Zn5In2O8 (I-4m2)

This crystal was built from Zn5In2S8 (I-4m2; itself a constructed crystal) by replacing S by O.

Method
HSE06: hybrid DFT (VASP), gave the structure
r2SCAN: meta-GGA DFT (VASP), relaxed for itself
SevenNet-0: machine-learned potential, relaxed for itself
PBEsol: plane-wave DFT (VASP), relaxed for itself

Computing times, on virtual CPUs of a shared Intel Xeon server
Method | k-points | One run
HSE06 (VASP) | 3×3×3 | 11 min on 16 CPUs
PBEsol (VASP) | 6×6×6 | 3.8 min on 2 CPUs
r2SCAN (VASP) | 6×6×6 | 3.1 min on 12 CPUs
SevenNet-0 | n/a | under 1 s on 1 CPU
One run is the wall time to compute the 15-atom cell from scratch, at fixed geometry with those k-points, plus any analysis of its bands, orbitals and charges, which differs between methods. Semilocal runs correct the energies, forces and stresses of HSE06 (VASP) for a coarse k-mesh, and a single run's time leaves them out.

The HSE06 k-mesh is coarse, which can put its gap about 0.05 eV off.

Structure
{"space_group": "I-4m2 (No. 119)", "abc_angstrom": [6.527, 6.527, 9.598], "angles": [90, 90, 90], "sites": [["O", "8i", 0.2539, 0, 0.364], ["O", "8i", 0, 0.2456, 0.126], ["Zn", "2a", 0, 0, 0], ["Zn", "8h", 0.2547, 0.2453, 0.25], ["In", "4f", 0.5, 0, 0.0067]]}

Zn has 4 O at 1.94 to 2.04 Å; In has 4 O at 2.03 to 2.09 Å.

Properties
Property | HSE06 | r2SCAN | SevenNet-0 | PBEsol
Band gap (eV) | 1.77 | 0.64 | n/a | 0.16
Formation energy (eV/atom) | −1.421 | −1.544 | −1.378 | −1.380
Volume per atom (Å³) | 13.63 | 13.47 | 14.10 | 13.40
Bulk modulus (GPa) | n/a | n/a | 93 | n/a
Harmonic-mean electron mass (m_e) | n/a | 0.156 | n/a | n/a

In HSE06 the gap is direct; the valence edge is mainly O p; the conduction edge is mainly Zn s, O s and In s.

Stability
At 0 K, SevenNet-0 finds no imaginary vibration at the zone centre.